Relaxed structures: P6/mmm YbSi2(10-11) on P-3m1 La2O3(0001)

3 cells of YbSi2(10-11) on 5 of La2O3(0001), with [1-210] along [11-20]; the film is strained by +4.2% and −1.8% in the plane and +0.5% along its normal. The learned potential PET-MAD placed the film on the substrate, for up to three pairs of terminations. DFT then relaxed up to 6 Å on each side of the interface, with the rest of the substrate held and the rest of the film rigid, and the same atoms of each slab alone.

The interface (30 La, 45 O, 30 Si and 15 Yb atoms), relaxed in r2SCAN+rVV10:
120
Lattice="3.9241 0 0 -1.9621 16.9918 0 0 0 44.8" pbc="T T F"
O -0.001 2.262 7.178
O 1.961 5.66 7.178
O -0.001 9.059 7.178
O 1.961 12.457 7.178
O -0.001 15.856 7.178
La 1.959 1.127 7.806
La -0.003 4.525 7.806
La 1.959 7.924 7.806
La -0.003 11.322 7.806
La 1.959 14.72 7.806
O 0.003 0.007 9.341
O 1.965 3.405 9.341
O 0.003 6.803 9.341
O 1.965 10.202 9.341
O 0.003 13.6 9.341
La -0.003 2.263 10.835
La 1.959 5.662 10.835
La -0.003 9.06 10.835
La 1.959 12.459 10.835
La -0.003 15.857 10.835
O 1.964 1.134 11.509
O 0.002 4.532 11.509
O 1.964 7.93 11.509
O 0.002 11.329 11.509
O 1.964 14.727 11.509
O 0 2.266 13.274
O 1.962 5.664 13.274
O 0 9.062 13.274
O 1.962 12.461 13.274
O 0 15.859 13.274
La 1.962 1.133 13.933
La 0 4.531 13.933
La 1.962 7.929 13.933
La 0 11.328 13.933
La 1.962 14.726 13.933
O 0 0 15.423
O 1.962 3.398 15.423
O 0 6.797 15.423
O 1.962 10.195 15.423
O 0 13.594 15.423
La 0 2.266 16.914
La 1.962 5.664 16.914
La 0 9.062 16.914
La 1.962 12.461 16.914
La 0 15.859 16.914
O 1.962 1.133 17.572
O 0 4.531 17.572
O 1.962 7.929 17.572
O 0 11.328 17.572
O 1.962 14.726 17.572
O 1.929 5.711 19.313
O -0.011 15.792 19.314
O 0.073 9.125 19.371
O 1.995 12.405 19.393
O -0.082 2.302 19.547
La -0.036 4.603 20.009
La 2.031 7.942 20.001
La 0.026 11.355 20.038
La 1.958 14.728 20.034
La 1.879 1.007 20.114
O 1.919 16.71 21.291
O 0.145 7.013 21.536
O 2.165 10.08 21.606
O 1.498 3.963 21.767
O 0.124 13.659 21.867
O 1.882 1.304 22.698
La 0.17 9.221 22.887
La -0.14 2.501 23.037
La 0.289 15.975 23.052
La 1.328 5.762 23.271
La 2.332 12.717 23.544
O 2.213 7.986 23.923
O 0.354 11.208 23.946
O 3.278 4.695 24.022
O -1.651 15.226 24.022
Si 2.483 8.28 25.606
Si 0.712 2.372 26.021
Si 0.448 13.769 25.997
Yb 0.439 10.59 26.198
Yb -1.472 15.851 26.242
Si 2.621 1.059 26.28
Yb 2.81 4.586 26.253
Si 0.556 7.074 26.452
Si 2.411 12.671 26.683
Si 2.549 0.205 28.572
Si 0.599 5.887 28.56
Si 2.476 11.517 28.713
Yb 0.598 2.408 28.949
Yb 2.516 8.067 28.911
Yb 0.532 13.774 28.96
Si 0.519 10.28 29.125
Si 2.559 4.665 29.151
Si -1.386 16.026 29.18
Si 2.531 3.575 31.223
Si 0.569 9.239 31.223
Si -1.393 14.902 31.223
Yb 2.531 0.207 31.56
Yb 0.569 5.871 31.56
Yb 2.531 11.535 31.56
Si 0.571 2.492 31.897
Si 2.533 8.156 31.897
Si 0.571 13.82 31.897
Si 0.568 1.541 34.043
Si 2.53 7.205 34.043
Si 0.568 12.869 34.043
Yb 2.53 3.8 34.297
Yb 0.568 9.464 34.297
Yb -1.395 15.128 34.297
Si 2.53 0.359 34.579
Si 0.568 6.023 34.579
Si 2.53 11.686 34.579
Si 0.563 5.041 36.758
Si 2.525 10.705 36.758
Si 0.563 16.369 36.758
Yb 0.565 1.71 37.031
Yb 2.527 7.374 37.031
Yb 0.565 13.038 37.031
Si 2.527 3.973 37.44
Si 0.565 9.637 37.44
Si -1.397 15.301 37.44

The strained slab of P6/mmm YbSi2(10-11) alone (30 Si and 15 Yb atoms), relaxed in r2SCAN+rVV10:
45
Lattice="3.9241 0 0 -1.9621 16.9918 0 0 0 25.6" pbc="T T F"
Si 0.561 2.824 7.095
Si 2.523 8.489 7.096
Si 0.561 14.152 7.095
Si 2.523 1.635 7.634
Yb 2.522 5.014 7.562
Si 0.561 7.299 7.634
Yb 0.56 10.678 7.562
Si -1.401 12.964 7.635
Yb -1.402 16.342 7.562
Si 2.526 0.622 9.841
Si 0.564 6.286 9.841
Si 2.526 11.95 9.842
Yb 0.564 2.835 10.173
Yb 2.526 8.499 10.174
Yb 0.564 14.163 10.173
Si 2.524 5.106 10.434
Si 0.562 10.769 10.434
Si -1.4 16.434 10.434
Si 2.529 3.974 12.471
Si 0.567 9.637 12.471
Si -1.395 15.301 12.471
Yb 2.529 0.606 12.808
Yb 0.567 6.27 12.808
Yb 2.529 11.934 12.808
Si 0.569 2.891 13.145
Si 2.531 8.555 13.145
Si 0.569 14.219 13.145
Si 0.566 1.94 15.292
Si 2.528 7.604 15.292
Si 0.566 13.268 15.292
Yb 2.527 4.199 15.545
Yb 0.565 9.863 15.545
Yb -1.397 15.527 15.545
Si 2.528 0.757 15.827
Si 0.566 6.421 15.827
Si 2.528 12.085 15.827
Si 0.561 5.44 18.006
Si 2.523 11.104 18.006
Si 0.561 16.768 18.006
Yb 0.563 2.109 18.279
Yb 2.525 7.773 18.279
Yb 0.563 13.437 18.279
Si 2.524 4.372 18.688
Si 0.562 10.036 18.688
Si -1.4 15.7 18.688
